Relaxed crystal structures

BaCaSb (I4/mmm), relaxed in PBE:
{"group": "I4/mmm", "cell": {"a": 5.015, "c": 18.107}, "sites": [["Ca", "4c", 0, 0.5, 0], ["Ba", "4e", 0, 0, 0.1739], ["Sb", "4e", 0, 0, 0.3751]]}

BaCa3Sb2 (P4/nmm), relaxed in PBE:
{"group": "P4/nmm", "origin": 2, "cell": {"a": 4.912, "c": 17.418}, "sites": [["Ca", "4f", 0.75, 0.25, 0.2632], ["Ba", "2c", 0.25, 0.25, 0.0797], ["Ca", "2c", 0.25, 0.25, 0.4286], ["Sb", "2c", 0.25, 0.25, 0.8685], ["Sb", "2c", 0.25, 0.25, 0.6096]]}

BaCa4Sb3 (P-31m), relaxed in PBE:
{"group": "P-31m", "cell": {"a": 9.111, "c": 8.035}, "sites": [["Ba", "2c", "1/3", "2/3", 0], ["Ca", "2d", "1/3", "2/3", 0.5], ["Ca", "6k", 0.2548, 0, 0.3185], ["Sb", "6k", 0.6115, 0, 0.2775]]}

Ba2Ca9Sb6 (P-31m), relaxed in PBE:
{"group": "P-31m", "cell": {"a": 9.09, "c": 8.348}, "sites": [["Ba", "2c", "1/3", "2/3", 0], ["Ca", "1a", 0, 0, 0], ["Ca", "2d", "1/3", "2/3", 0.5], ["Ca", "6k", 0.2566, 0, 0.3327], ["Sb", "6k", 0.6104, 0, 0.2798]]}

CaSb2 (P21/m), relaxed in PBE:
{"group": "P2_1/m", "cell": {"a": 4.69, "b": 4.293, "c": 8.875, "beta": 104.9}, "sites": [["Ca", "2e", 0.091, 0.25, 0.2083], ["Sb", "2e", 0.7205, 0.25, 0.4846], ["Sb", "2e", 0.4513, 0.25, 0.8783]]}
